Relaxed structures from a DFT study of the reaction O-AlMe2* + OH → O-AlMe(OH)* + Me (ligand's substitution by a radical; following O-H* + AlMe3 → O-AlMe2* + CH4; the grafted Al is bonded to one O and one OH of the surface) on α-cristobalite SiO2(101) with 4.9 single silanols per nm²

They can include metastable forms, forms that only their symmetry keeps from distorting, and reference structures, such as a clean host or a free molecule. Many lattices were held, and may come from another functional. Learned potentials proposed many of the starting structures, and made any amorphous part.

A slab (1 Al, 2 C, 22 H, 65 O and 32 Si atoms, net moment 1 μB), relaxed in r2SCAN+rVV10 with the first 40 atoms held:
122
Lattice="12.8567 0 0 -2.0524 12.6918 0 0 0 25" pbc="T T F"
H 7.08 2.814 6
H 3.353 5.987 6
H -0.375 9.16 6
H 8.755 12.333 6
H 1.73 0.184 6.474
H 10.859 3.357 6.474
H 7.132 6.53 6.474
H 3.405 9.703 6.474
O 5.86 1.102 7.332
O 2.133 4.275 7.332
O 11.262 7.448 7.332
O 7.535 10.621 7.332
Si 6.589 2.542 7.355
Si 2.862 5.715 7.355
Si -0.866 8.888 7.355
Si 8.264 12.061 7.355
Si 2.254 0.295 7.843
O 9.267 0.518 7.774
Si 11.383 3.467 7.843
O 5.539 3.691 7.774
Si 7.656 6.64 7.843
O 1.812 6.864 7.774
Si 3.929 9.813 7.843
O 10.941 10.037 7.774
O 0 2.816 7.898
O 9.129 5.989 7.898
O 5.402 9.162 7.898
O 1.675 12.335 7.898
Si 5.232 0.017 8.345
O 2.383 1.84 8.29
Si 1.505 3.19 8.345
O 11.512 5.013 8.29
Si 10.634 6.363 8.345
O 7.785 8.186 8.29
Si 6.907 9.536 8.345
O 4.058 11.358 8.29
O 7.806 2.577 8.414
O 4.078 5.75 8.414
O 0.351 8.923 8.414
O 9.481 12.096 8.414
Si 1.647 8.065 8.843
Si 10.778 11.239 8.847
Si 9.109 1.72 8.851
O 10.409 2.678 8.864
Si 5.377 4.892 8.853
O 6.681 5.847 8.866
O 2.953 9.017 8.87
O -0.771 12.19 8.867
O 5.278 0.63 9.839
O 1.556 3.84 9.818
O 10.661 7.004 9.827
O 6.901 10.152 9.842
O 8.95 1.131 10.345
O 5.181 4.314 10.349
O 1.404 7.469 10.325
O 10.559 10.665 10.34
O 0.169 2.103 11.199
Si 4.669 0.366 11.306
Si 0.91 3.54 11.258
O 9.237 5.341 11.261
Si 10.026 6.752 11.287
O 5.517 8.494 11.339
Si 6.309 9.908 11.326
O 1.85 11.63 11.298
O 3.625 1.555 11.647
O -0.141 4.709 11.619
O 9.026 7.958 11.661
O 5.298 11.108 11.721
Si 1.962 7.615 11.831
Si -1.73 10.838 11.844
Si 9.469 1.358 11.864
Si 5.707 4.493 11.873
O 7.177 3.854 12.048
O 3.431 6.972 11.953
O -0.263 10.174 11.959
O 10.941 0.728 12.094
O 9.599 2.927 12.216
Si 12.49 1.08 12.345
O 5.828 6.05 12.285
O 2.095 9.164 12.282
O -1.579 12.394 12.257
O 5.825 0.401 12.432
O 2.076 3.569 12.38
Si 8.705 4.267 12.358
O 11.216 6.74 12.387
Si 4.937 7.393 12.381
O 7.514 9.932 12.402
Si 1.257 10.556 12.351
Si -0.346 5.848 12.75
O 8.427 0.611 12.835
Si 3.397 2.715 12.752
O 4.673 3.699 12.836
O 0.947 6.83 12.827
Si 8.838 9.097 12.805
Si 5.127 12.28 12.836
O 10.128 10.073 12.854
O -0.141 1.786 13.803
O 8.805 4.889 13.852
O 5.042 7.93 13.904
O 1.377 11.129 13.851
H 0.774 1.773 14.123
O 3.03 2.036 14.194
H 9.685 5.098 14.19
O -0.645 5.158 14.193
H 4.376 8.553 14.247
H -0.422 4.223 14.279
O 8.713 8.466 14.29
O 5.022 11.715 14.341
H 3.524 1.241 14.421
H 7.928 7.94 14.475
H 4.467 10.946 14.552
H 0.794 8.181 14.732
H -0.65 9.248 15.217
O 3.35 9.668 15.301
Al 1.766 10.403 15.352
C 0.265 8.739 15.505
H 3.778 9.426 16.128
H 0.324 8.36 16.519
H 0.152 11.629 16.917
C 1.194 11.313 16.988
H 1.829 12.206 17.065
H 1.327 10.715 17.89

A slab (1 Al, 2 C, 22 H, 65 O and 32 Si atoms, net moment 1 μB), relaxed in r2SCAN+rVV10 with the first 40 atoms held:
122
Lattice="12.8567 0 0 -2.0524 12.6918 0 0 0 25" pbc="T T F"
H 7.08 2.814 6
H 3.353 5.987 6
H -0.375 9.16 6
H 8.755 12.333 6
H 1.73 0.184 6.474
H 10.859 3.357 6.474
H 7.132 6.53 6.474
H 3.405 9.703 6.474
O 5.86 1.102 7.332
O 2.133 4.275 7.332
O 11.262 7.448 7.332
O 7.535 10.621 7.332
Si 6.589 2.542 7.355
Si 2.862 5.715 7.355
Si -0.866 8.888 7.355
Si 8.264 12.061 7.355
Si 2.254 0.295 7.843
O 9.267 0.518 7.774
Si 11.383 3.467 7.843
O 5.539 3.691 7.774
Si 7.656 6.64 7.843
O 1.812 6.864 7.774
Si 3.929 9.813 7.843
O 10.941 10.037 7.774
O 0 2.816 7.898
O 9.129 5.989 7.898
O 5.402 9.162 7.898
O 1.675 12.335 7.898
Si 5.232 0.017 8.345
O 2.383 1.84 8.29
Si 1.505 3.19 8.345
O 11.512 5.013 8.29
Si 10.634 6.363 8.345
O 7.785 8.186 8.29
Si 6.907 9.536 8.345
O 4.058 11.358 8.29
O 7.806 2.577 8.414
O 4.078 5.75 8.414
O 0.351 8.923 8.414
O 9.481 12.096 8.414
Si 1.647 8.065 8.844
Si 10.779 11.239 8.847
Si 9.109 1.72 8.85
O 10.409 2.679 8.864
Si 5.378 4.892 8.853
O 6.681 5.847 8.866
O 2.953 9.017 8.87
O -0.771 12.191 8.867
O 5.279 0.636 9.836
O 1.556 3.841 9.818
O 10.66 7.005 9.826
O 6.901 10.153 9.841
O 8.951 1.131 10.344
O 5.182 4.314 10.35
O 1.404 7.472 10.327
O 10.563 10.667 10.341
O 0.162 2.113 11.203
Si 4.666 0.37 11.302
Si 0.909 3.546 11.259
O 9.235 5.348 11.262
Si 10.024 6.758 11.287
O 5.515 8.497 11.338
Si 6.308 9.911 11.325
O 1.847 11.635 11.284
O 3.622 1.559 11.644
O -0.137 4.721 11.619
O 9.027 7.966 11.659
O 5.296 11.111 11.719
Si 1.959 7.623 11.833
Si -1.729 10.846 11.846
Si 9.467 1.362 11.864
Si 5.706 4.496 11.873
O 3.427 6.977 11.958
O -0.263 10.183 11.972
O 10.938 0.732 12.098
O 7.176 3.86 12.052
O 9.598 2.932 12.213
Si 12.486 1.088 12.348
O 5.825 6.053 12.284
O 2.096 9.174 12.277
Si 1.262 10.566 12.348
O -1.58 12.403 12.256
O 5.822 0.403 12.427
O 2.074 3.572 12.382
Si 8.706 4.271 12.359
O 11.214 6.748 12.387
Si 4.935 7.397 12.382
O 7.512 9.937 12.401
O 8.422 0.617 12.834
Si 3.396 2.716 12.752
O 4.672 3.701 12.837
Si -0.347 5.858 12.751
O 0.942 6.844 12.833
Si 8.838 9.104 12.804
Si 5.124 12.284 12.833
O 10.125 10.084 12.855
O -0.144 1.791 13.806
O 1.397 11.158 13.839
O 8.811 4.892 13.854
O 5.043 7.936 13.903
H 0.77 1.772 14.129
O 3.029 2.037 14.194
H 9.693 5.092 14.191
O -0.65 5.166 14.193
H -0.421 4.233 14.281
H 4.368 8.547 14.253
O 8.714 8.473 14.289
O 5.016 11.721 14.339
H 3.523 1.244 14.424
H 7.934 7.937 14.469
H 4.49 10.931 14.545
H 0.74 8.255 14.761
H -0.636 9.413 15.241
O 3.35 9.669 15.3
Al 1.821 10.511 15.365
C 0.249 8.854 15.527
H 3.78 9.436 16.128
H 0.319 8.514 16.555
H 0.363 11.942 16.916
C 1.37 11.523 16.969
H 2.088 12.352 17.022
H 1.46 10.945 17.891

A slab (1 Al, 2 C, 22 H, 65 O and 32 Si atoms, net moment 1 μB), relaxed in r2SCAN+rVV10 with the first 40 atoms held:
122
Lattice="12.8567 0 0 -2.0524 12.6918 0 0 0 25" pbc="T T F"
H 7.08 2.814 6
H 3.353 5.987 6
H -0.375 9.16 6
H 8.755 12.333 6
H 1.73 0.184 6.474
H 10.859 3.357 6.474
H 7.132 6.53 6.474
H 3.405 9.703 6.474
O 5.86 1.102 7.332
O 2.133 4.275 7.332
O 11.262 7.448 7.332
O 7.535 10.621 7.332
Si 6.589 2.542 7.355
Si 2.862 5.715 7.355
Si -0.866 8.888 7.355
Si 8.264 12.061 7.355
Si 2.254 0.295 7.843
O 9.267 0.518 7.774
Si 11.383 3.467 7.843
O 5.539 3.691 7.774
Si 7.656 6.64 7.843
O 1.812 6.864 7.774
Si 3.929 9.813 7.843
O 10.941 10.037 7.774
O 0 2.816 7.898
O 9.129 5.989 7.898
O 5.402 9.162 7.898
O 1.675 12.335 7.898
Si 5.232 0.017 8.345
O 2.383 1.84 8.29
Si 1.505 3.19 8.345
O 11.512 5.013 8.29
Si 10.634 6.363 8.345
O 7.785 8.186 8.29
Si 6.907 9.536 8.345
O 4.058 11.358 8.29
O 7.806 2.577 8.414
O 4.078 5.75 8.414
O 0.351 8.923 8.414
O 9.481 12.096 8.414
Si 1.648 8.063 8.848
Si 9.107 1.721 8.851
O 10.409 2.675 8.867
Si 5.376 4.893 8.856
O 6.682 5.845 8.866
O 2.952 9.019 8.867
Si 10.784 11.238 8.855
O -0.774 12.199 8.863
O 5.254 0.673 9.821
O 1.536 3.841 9.818
O 10.625 6.995 9.833
O 6.936 10.161 9.831
O 1.427 7.454 10.325
O 8.921 1.14 10.352
O 5.167 4.334 10.357
O 10.625 10.668 10.357
Si 4.555 0.415 11.247
O 0.052 2.192 11.214
O 1.736 11.688 11.194
Si 0.847 3.604 11.251
O 9.178 5.372 11.306
Si 9.974 6.784 11.295
O 5.486 8.488 11.263
Si 6.279 9.893 11.275
O 3.552 1.621 11.614
O -0.167 4.815 11.576
O 8.98 8.01 11.643
O 5.246 11.114 11.587
Si 1.928 7.678 11.847
Si 9.409 1.371 11.88
Si 5.646 4.533 11.895
Si -1.75 10.9 11.89
O 10.874 0.76 12.148
O 7.109 3.89 12.107
O 3.391 7.037 12.062
O 2.072 9.247 12.181
O -0.287 10.286 12.173
O -1.638 12.476 12.238
O 9.494 2.931 12.258
O 5.77 6.088 12.305
O 5.736 0.427 12.375
Si 12.425 1.149 12.364
O 1.997 3.611 12.389
Si 8.64 4.301 12.404
O 11.154 6.79 12.402
Si 4.916 7.46 12.399
O 7.422 9.959 12.414
Si 1.279 10.646 12.37
Si -0.386 5.92 12.745
Si 5.025 12.29 12.654
O 8.352 0.557 12.823
Si 3.317 2.754 12.753
O 4.596 3.735 12.839
O 0.883 6.927 12.83
Si 8.78 9.141 12.797
O 10.035 10.156 12.84
O -0.198 1.847 13.821
O 5.142 8.139 13.843
O 1.687 11.302 13.77
O 8.759 4.909 13.9
O 4.669 11.53 14.121
H 0.711 1.808 14.155
O 2.94 2.06 14.178
H -0.421 4.257 14.247
O -0.674 5.185 14.165
H 9.636 5.152 14.222
O 8.638 8.509 14.277
H 4.42 8.567 14.381
H 5.284 10.821 14.372
H 3.442 1.294 14.479
H 7.848 7.988 14.456
H 0.559 8.3 14.95
Al 2.94 11.163 14.966
O 3.436 9.518 15.297
H 2.82 8.965 15.789
H 0.099 9.911 15.776
C 0.352 8.862 15.851
H 5.045 0.816 16.029
C 2.757 12.491 16.37
H 0.202 8.34 16.786
H 1.745 12.522 16.788
H 3.437 12.295 17.206

A slab (1 Al, 2 C, 22 H, 65 O and 32 Si atoms, net moment 1 μB), relaxed in r2SCAN+rVV10 with the first 40 atoms held:
122
Lattice="12.8567 0 0 -2.0524 12.6918 0 0 0 25" pbc="T T F"
H 7.08 2.814 6
H 3.353 5.987 6
H -0.375 9.16 6
H 8.755 12.333 6
H 1.73 0.184 6.474
H 10.859 3.357 6.474
H 7.132 6.53 6.474
H 3.405 9.703 6.474
O 5.86 1.102 7.332
O 2.133 4.275 7.332
O 11.262 7.448 7.332
O 7.535 10.621 7.332
Si 6.589 2.542 7.355
Si 2.862 5.715 7.355
Si -0.866 8.888 7.355
Si 8.264 12.061 7.355
Si 2.254 0.295 7.843
O 9.267 0.518 7.774
Si 11.383 3.467 7.843
O 5.539 3.691 7.774
Si 7.656 6.64 7.843
O 1.812 6.864 7.774
Si 3.929 9.813 7.843
O 10.941 10.037 7.774
O 0 2.816 7.898
O 9.129 5.989 7.898
O 5.402 9.162 7.898
O 1.675 12.335 7.898
Si 5.232 0.017 8.345
O 2.383 1.84 8.29
Si 1.505 3.19 8.345
O 11.512 5.013 8.29
Si 10.634 6.363 8.345
O 7.785 8.186 8.29
Si 6.907 9.536 8.345
O 4.058 11.358 8.29
O 7.806 2.577 8.414
O 4.078 5.75 8.414
O 0.351 8.923 8.414
O 9.481 12.096 8.414
Si 1.647 8.063 8.849
Si 9.106 1.72 8.851
O 10.408 2.675 8.867
Si 5.377 4.893 8.856
O 6.682 5.846 8.866
O 2.953 9.018 8.867
Si 10.785 11.239 8.854
O -0.774 12.199 8.863
O 5.255 0.673 9.82
O 1.535 3.842 9.818
O 10.626 6.997 9.831
O 6.934 10.155 9.836
O 1.419 7.46 10.327
O 8.919 1.136 10.351
O 5.172 4.328 10.357
O 10.624 10.67 10.356
Si 4.56 0.404 11.246
O 0.057 2.183 11.208
Si 0.847 3.597 11.25
O 1.76 11.668 11.193
O 9.185 5.364 11.301
Si 9.977 6.78 11.293
O 5.491 8.478 11.271
Si 6.284 9.883 11.283
O 3.546 1.601 11.612
O -0.174 4.8 11.579
O 8.978 8.001 11.643
O 5.249 11.101 11.603
Si 9.413 1.364 11.877
Si 5.649 4.521 11.895
Si 1.925 7.664 11.85
Si -1.742 10.9 11.887
O 3.391 7.022 12.043
O 10.878 0.75 12.139
O 7.117 3.887 12.11
O 2.073 9.229 12.204
O -0.277 10.288 12.153
O -1.631 12.474 12.243
O 9.501 2.923 12.256
O 5.768 6.075 12.311
O 5.745 0.43 12.37
Si 12.427 1.145 12.361
O 2.001 3.604 12.385
Si 8.649 4.295 12.402
O 11.16 6.793 12.396
Si 4.911 7.445 12.397
O 7.426 9.946 12.424
Si 1.287 10.635 12.373
Si 3.317 2.739 12.749
Si -0.39 5.909 12.746
Si 5.028 12.288 12.658
O 8.359 0.549 12.825
O 4.6 3.715 12.834
O 0.892 6.895 12.831
Si 8.792 9.136 12.795
O 10.041 10.155 12.832
O -0.204 1.849 13.815
O 5.119 8.113 13.848
O 1.699 11.31 13.764
O 8.786 4.907 13.895
O 4.658 11.544 14.131
H 0.704 1.815 14.152
O 2.941 2.04 14.172
H 9.676 5.101 14.217
O -0.712 5.172 14.158
H -0.438 4.251 14.251
O 8.681 8.505 14.279
H 3.396 1.229 14.427
H 4.396 8.549 14.371
H 5.277 10.847 14.406
H 7.929 7.93 14.46
H 0.557 8.437 14.975
Al 2.931 11.173 14.977
H -1.306 8.586 15.107
C -0.317 8.959 15.339
O 3.425 9.528 15.313
H -0.211 9.867 15.916
H 3.058 9.035 16.049
H 4.933 0.814 16.061
C 2.721 12.475 16.402
H 1.721 12.444 16.848
H 3.435 12.318 17.217

A slab (1 Al, 2 C, 22 H, 65 O and 32 Si atoms, net moment 1 μB), relaxed in r2SCAN+rVV10 with the first 40 atoms held:
122
Lattice="12.8567 0 0 -2.0524 12.6918 0 0 0 25" pbc="T T F"
H 7.08 2.814 6
H 3.353 5.987 6
H -0.375 9.16 6
H 8.755 12.333 6
H 1.73 0.184 6.474
H 10.859 3.357 6.474
H 7.132 6.53 6.474
H 3.405 9.703 6.474
O 5.86 1.102 7.332
O 2.133 4.275 7.332
O 11.262 7.448 7.332
O 7.535 10.621 7.332
Si 6.589 2.542 7.355
Si 2.862 5.715 7.355
Si -0.866 8.888 7.355
Si 8.264 12.061 7.355
Si 2.254 0.295 7.843
O 9.267 0.518 7.774
Si 11.383 3.467 7.843
O 5.539 3.691 7.774
Si 7.656 6.64 7.843
O 1.812 6.864 7.774
Si 3.929 9.813 7.843
O 10.941 10.037 7.774
O 0 2.816 7.898
O 9.129 5.989 7.898
O 5.402 9.162 7.898
O 1.675 12.335 7.898
Si 5.232 0.017 8.345
O 2.383 1.84 8.29
Si 1.505 3.19 8.345
O 11.512 5.013 8.29
Si 10.634 6.363 8.345
O 7.785 8.186 8.29
Si 6.907 9.536 8.345
O 4.058 11.358 8.29
O 7.806 2.577 8.414
O 4.078 5.75 8.414
O 0.351 8.923 8.414
O 9.481 12.096 8.414
Si 1.647 8.065 8.844
Si 10.778 11.239 8.847
Si 9.109 1.72 8.851
O 10.409 2.678 8.864
Si 5.377 4.892 8.854
O 6.681 5.847 8.866
O 2.953 9.017 8.871
O -0.771 12.19 8.868
O 5.276 0.629 9.839
O 1.557 3.84 9.818
O 10.66 7.003 9.827
O 6.901 10.15 9.842
O 8.951 1.132 10.345
O 1.401 7.474 10.327
O 10.559 10.669 10.341
O 5.18 4.314 10.35
O 0.171 2.101 11.199
Si 4.669 0.362 11.307
Si 0.91 3.539 11.257
O 9.233 5.341 11.261
Si 10.023 6.752 11.287
O 5.515 8.493 11.342
Si 6.308 9.907 11.327
O 1.852 11.625 11.299
O -0.144 4.707 11.617
O 3.621 1.547 11.65
O 9.025 7.958 11.662
O 5.296 11.107 11.719
Si 1.956 7.615 11.834
Si -1.732 10.841 11.846
Si 9.468 1.358 11.865
Si 5.703 4.492 11.875
O 3.426 6.973 11.952
O -0.266 10.176 11.963
O 10.941 0.73 12.097
O 7.173 3.855 12.052
O 9.596 2.927 12.22
Si 12.489 1.083 12.348
O 5.821 6.048 12.29
O 2.087 9.162 12.295
O -1.579 12.396 12.263
O 5.825 0.398 12.433
O 2.075 3.569 12.381
Si 8.703 4.267 12.36
O 11.214 6.738 12.387
Si 4.932 7.392 12.384
O 7.512 9.932 12.403
Si 1.254 10.557 12.355
Si -0.35 5.844 12.75
O 8.427 0.609 12.835
Si 3.394 2.71 12.753
O 4.67 3.694 12.838
O 0.943 6.825 12.829
Si 8.837 9.098 12.805
Si 5.127 12.278 12.836
O 10.124 10.077 12.855
O -0.143 1.794 13.803
O 8.804 4.893 13.853
O 5.032 7.928 13.907
O 1.373 11.137 13.853
H 0.774 1.792 14.116
O 3.026 2.028 14.194
O -0.651 5.15 14.191
H 9.685 5.092 14.192
H 4.37 8.558 14.245
H -0.435 4.212 14.271
O 8.715 8.466 14.29
O 5.025 11.712 14.339
H 3.482 1.203 14.388
H 7.945 7.916 14.468
H 4.462 10.948 14.552
H 0.786 8.2 14.715
H -0.66 9.249 15.229
O 3.347 9.68 15.301
Al 1.76 10.407 15.354
C 0.262 8.743 15.502
H 3.778 9.443 16.127
H 0.33 8.345 16.508
C 1.187 11.302 16.998
H 0.134 11.586 16.952
H 1.797 12.213 17.062
H 1.362 10.703 17.892

A slab (1 Al, 2 C, 22 H, 65 O and 32 Si atoms, net moment 1 μB), relaxed in r2SCAN+rVV10 with the first 40 atoms held:
122
Lattice="12.8567 0 0 -2.0524 12.6918 0 0 0 25" pbc="T T F"
H 7.08 2.814 6
H 3.353 5.987 6
H -0.375 9.16 6
H 8.755 12.333 6
H 1.73 0.184 6.474
H 10.859 3.357 6.474
H 7.132 6.53 6.474
H 3.405 9.703 6.474
O 5.86 1.102 7.332
O 2.133 4.275 7.332
O 11.262 7.448 7.332
O 7.535 10.621 7.332
Si 6.589 2.542 7.355
Si 2.862 5.715 7.355
Si -0.866 8.888 7.355
Si 8.264 12.061 7.355
Si 2.254 0.295 7.843
O 9.267 0.518 7.774
Si 11.383 3.467 7.843
O 5.539 3.691 7.774
Si 7.656 6.64 7.843
O 1.812 6.864 7.774
Si 3.929 9.813 7.843
O 10.941 10.037 7.774
O 0 2.816 7.898
O 9.129 5.989 7.898
O 5.402 9.162 7.898
O 1.675 12.335 7.898
Si 5.232 0.017 8.345
O 2.383 1.84 8.29
Si 1.505 3.19 8.345
O 11.512 5.013 8.29
Si 10.634 6.363 8.345
O 7.785 8.186 8.29
Si 6.907 9.536 8.345
O 4.058 11.358 8.29
O 7.806 2.577 8.414
O 4.078 5.75 8.414
O 0.351 8.923 8.414
O 9.481 12.096 8.414
Si 10.773 11.238 8.843
Si 9.105 1.72 8.852
O 10.41 2.673 8.866
Si 5.381 4.895 8.85
O 6.683 5.851 8.864
Si 1.65 8.066 8.855
O 2.954 9.02 8.866
O -0.774 12.185 8.871
O 5.233 0.63 9.843
O 1.542 3.795 9.841
O 10.691 7.009 9.82
O 6.95 10.178 9.823
O 8.898 1.154 10.349
O 10.495 10.649 10.321
O 5.211 4.33 10.352
O 1.457 7.495 10.357
O 9.295 5.269 11.194
O 5.498 8.496 11.209
Si 4.624 0.383 11.322
O 0.134 2.104 11.289
Si 0.919 3.522 11.302
Si 10.037 6.707 11.255
Si 6.292 9.907 11.265
O 1.769 11.665 11.306
O -0.114 4.724 11.638
O 8.98 7.875 11.604
O 5.281 11.104 11.63
O 3.623 1.593 11.708
Si 11.054 10.786 11.824
Si 9.426 1.323 11.871
Si 5.718 4.544 11.876
Si 1.95 7.687 11.889
O -0.335 10.128 11.909
O 10.896 0.677 12.027
O 7.194 3.928 12.099
O 3.428 7.076 12.1
O 9.566 2.881 12.291
O 5.835 6.111 12.265
O 2.044 9.241 12.317
O -1.654 12.329 12.285
O 5.814 0.378 12.414
Si 12.431 1.033 12.373
O 2.076 3.555 12.427
Si 8.744 4.267 12.352
O 11.194 6.736 12.388
Si 4.969 7.47 12.352
O 7.461 9.882 12.387
Si 1.155 10.595 12.355
Si 8.766 9.003 12.745
O 8.397 0.551 12.843
Si 3.435 2.755 12.832
O 4.681 3.782 12.837
Si -0.344 5.87 12.754
O 0.921 6.874 12.845
O 10.053 9.99 12.829
Si 5.088 12.224 12.791
O 8.963 5.004 13.797
O 5.141 8.183 13.812
O 1.137 11.229 13.82
O -0.23 1.659 13.859
H 9.866 4.955 14.144
O -0.697 5.177 14.191
H 8.679 7.336 14.222
H 6.042 8.197 14.165
O 8.468 8.279 14.175
H 4.784 10.561 14.234
O 4.936 11.514 14.24
O 3.345 2.184 14.334
H -0.298 4.314 14.358
H 0.341 1.127 14.45
H 2.634 1.574 14.595
H -1.543 10.17 14.914
O 1.612 0.287 15.447
H -0.205 8.983 15.406
Al 0.568 11.545 15.382
C -0.856 9.809 15.677
H 1.447 0.656 16.32
H -1.175 9.87 16.711
H 2.577 11.826 16.774
H 2.062 10.136 16.934
C 1.711 11.169 16.925
H 1.244 11.403 17.884

A slab (1 Al, 2 C, 22 H, 65 O and 32 Si atoms, net moment 1 μB), relaxed in r2SCAN+rVV10 with the first 40 atoms held:
122
Lattice="12.8567 0 0 -2.0524 12.6918 0 0 0 25" pbc="T T F"
H 7.08 2.814 6
H 3.353 5.987 6
H -0.375 9.16 6
H 8.755 12.333 6
H 1.73 0.184 6.474
H 10.859 3.357 6.474
H 7.132 6.53 6.474
H 3.405 9.703 6.474
O 5.86 1.102 7.332
O 2.133 4.275 7.332
O 11.262 7.448 7.332
O 7.535 10.621 7.332
Si 6.589 2.542 7.355
Si 2.862 5.715 7.355
Si -0.866 8.888 7.355
Si 8.264 12.061 7.355
Si 2.254 0.295 7.843
O 9.267 0.518 7.774
Si 11.383 3.467 7.843
O 5.539 3.691 7.774
Si 7.656 6.64 7.843
O 1.812 6.864 7.774
Si 3.929 9.813 7.843
O 10.941 10.037 7.774
O 0 2.816 7.898
O 9.129 5.989 7.898
O 5.402 9.162 7.898
O 1.675 12.335 7.898
Si 5.232 0.017 8.345
O 2.383 1.84 8.29
Si 1.505 3.19 8.345
O 11.512 5.013 8.29
Si 10.634 6.363 8.345
O 7.785 8.186 8.29
Si 6.907 9.536 8.345
O 4.058 11.358 8.29
O 7.806 2.577 8.414
O 4.078 5.75 8.414
O 0.351 8.923 8.414
O 9.481 12.096 8.414
Si 9.109 1.721 8.85
Si 10.774 11.237 8.847
O 10.41 2.679 8.864
Si 5.379 4.892 8.85
O 6.68 5.849 8.865
Si 1.65 8.064 8.853
O 2.953 9.02 8.868
O -0.773 12.186 8.87
O 5.248 0.642 9.832
O 1.556 3.82 9.83
O 10.687 7.014 9.817
O 6.896 10.169 9.836
O 5.202 4.296 10.342
O 1.456 7.476 10.348
O 10.502 10.662 10.33
O 8.949 1.15 10.352
O 0.169 2.095 11.23
O 9.235 5.32 11.186
Si 4.624 0.392 11.297
Si 0.913 3.533 11.277
Si 10.019 6.735 11.251
O 5.498 8.524 11.322
Si 6.293 9.937 11.315
O 1.817 11.653 11.305
O 3.592 1.587 11.645
O -0.136 4.714 11.622
O 8.992 7.924 11.603
O 5.303 11.143 11.726
Si 11.079 10.804 11.832
Si 9.462 1.369 11.874
Si 5.707 4.507 11.866
Si 1.949 7.658 11.879
O -0.307 10.15 11.88
O 10.928 0.738 12.114
O 7.183 3.895 12.1
O 3.422 7.037 12.097
O 9.594 2.937 12.247
O 5.822 6.074 12.231
Si 8.725 4.293 12.338
O 2.056 9.213 12.3
Si 1.182 10.578 12.344
O -1.624 12.355 12.268
O 5.811 0.469 12.39
Si 12.484 1.062 12.365
O 2.059 3.563 12.421
O 11.178 6.726 12.381
Si 4.959 7.431 12.394
O 7.498 9.939 12.394
Si -0.363 5.858 12.745
O 8.412 0.626 12.841
Si 3.4 2.726 12.784
O 4.672 3.724 12.832
O 0.911 6.852 12.834
Si 8.792 9.045 12.757
O 10.088 10.012 12.84
Si 5.084 12.325 12.813
O -0.135 1.743 13.832
O 8.935 5.01 13.793
O 1.18 11.188 13.817
O 5.091 8.008 13.907
H 0.781 1.726 14.145
H 9.841 4.974 14.133
O 3.094 2.065 14.237
O -0.713 5.153 14.175
H 8.693 7.376 14.235
H 5.98 8.227 14.214
O 8.468 8.313 14.175
H -0.372 4.26 14.307
O 4.84 11.707 14.289
H 3.739 1.446 14.624
H 4.177 12.194 14.818
H 3.629 9.909 14.971
H 2.236 8.712 15.274
Al 1.611 11.296 15.452
O 4.666 0.028 15.631
C 2.911 9.467 15.663
H 4.856 0.388 16.5
H 3.194 9.384 16.707
H -0.059 9.84 16.768
H -0.488 11.559 16.753
C 0.341 10.85 16.872
H 0.761 10.967 17.873

A slab (1 Al, 1 C, 19 H, 65 O and 32 Si atoms), relaxed in r2SCAN+rVV10 with the first 40 atoms held:
118
Lattice="12.8567 0 0 -2.0524 12.6918 0 0 0 25" pbc="T T F"
H 7.08 2.814 6
H 3.353 5.987 6
H -0.375 9.16 6
H 8.755 12.333 6
H 1.73 0.184 6.474
H 10.859 3.357 6.474
H 7.132 6.53 6.474
H 3.405 9.703 6.474
O 5.86 1.102 7.332
O 2.133 4.275 7.332
O 11.262 7.448 7.332
O 7.535 10.621 7.332
Si 6.589 2.542 7.355
Si 2.862 5.715 7.355
Si -0.866 8.888 7.355
Si 8.264 12.061 7.355
Si 2.254 0.295 7.843
O 9.267 0.518 7.774
Si 11.383 3.467 7.843
O 5.539 3.691 7.774
Si 7.656 6.64 7.843
O 1.812 6.864 7.774
Si 3.929 9.813 7.843
O 10.941 10.037 7.774
O 0 2.816 7.898
O 9.129 5.989 7.898
O 5.402 9.162 7.898
O 1.675 12.335 7.898
Si 5.232 0.017 8.345
O 2.383 1.84 8.29
Si 1.505 3.19 8.345
O 11.512 5.013 8.29
Si 10.634 6.363 8.345
O 7.785 8.186 8.29
Si 6.907 9.536 8.345
O 4.058 11.358 8.29
O 7.806 2.577 8.414
O 4.078 5.75 8.414
O 0.351 8.923 8.414
O 9.481 12.096 8.414
Si 1.645 8.063 8.846
Si 9.107 1.72 8.857
O 10.408 2.675 8.867
Si 5.378 4.895 8.857
O 6.682 5.849 8.865
O 2.955 9.013 8.868
Si 10.784 11.237 8.855
O -0.775 12.198 8.863
O 5.23 0.672 9.82
O 1.534 3.838 9.818
O 10.652 7.007 9.822
O 6.95 10.155 9.836
O 1.394 7.452 10.317
O 8.925 1.154 10.368
O 5.184 4.362 10.372
O 10.617 10.656 10.35
O 0.066 2.173 11.219
O 9.204 5.338 11.237
O 1.744 11.688 11.236
Si 4.548 0.425 11.261
Si 0.855 3.589 11.255
Si 9.986 6.761 11.266
O 5.474 8.509 11.263
Si 6.305 9.898 11.284
O 3.558 1.636 11.636
O -0.172 4.794 11.576
O 8.967 7.966 11.608
O 5.277 11.114 11.601
Si 1.901 7.665 11.836
Si 9.408 1.368 11.904
Si 5.639 4.552 11.917
Si -1.754 10.877 11.885
O 3.371 7.01 12.001
O 7.119 3.952 12.147
O 10.878 0.773 12.17
O 2.067 9.227 12.179
O -0.29 10.261 12.152
O -1.649 12.45 12.237
O 5.761 0.446 12.35
O 9.478 2.928 12.301
Si 4.874 7.472 12.35
Si 12.44 1.136 12.376
O 2.002 3.614 12.39
Si 8.666 4.323 12.386
O 5.74 6.11 12.364
O 11.147 6.774 12.391
O 7.437 9.912 12.432
Si 1.27 10.627 12.391
Si -0.395 5.9 12.74
Si 5.022 12.286 12.666
O 8.355 0.548 12.848
Si 3.317 2.756 12.798
O 0.88 6.897 12.831
Si 8.795 9.079 12.783
O 10.026 10.123 12.823
O 4.598 3.751 12.853
O -0.156 1.825 13.83
O 8.874 5.03 13.841
O 4.977 8.293 13.767
O 1.642 11.234 13.811
O -0.739 5.161 14.149
O 4.601 11.491 14.1
H 0.758 1.776 14.157
O 2.957 2.098 14.219
H 9.785 5.053 14.171
H 8.53 7.415 14.241
O 8.657 8.371 14.228
H 4.992 10.603 14.194
H -0.384 4.272 14.282
H 4.751 7.827 14.577
H 3.624 1.517 14.684
Al 2.85 11.554 15
O 4.746 0.552 15.386
H 3.116 9.198 15.945
H 5.195 0.954 16.13
C 3.134 10.207 16.375
H 4.079 10.317 16.917
H 2.336 10.227 17.125
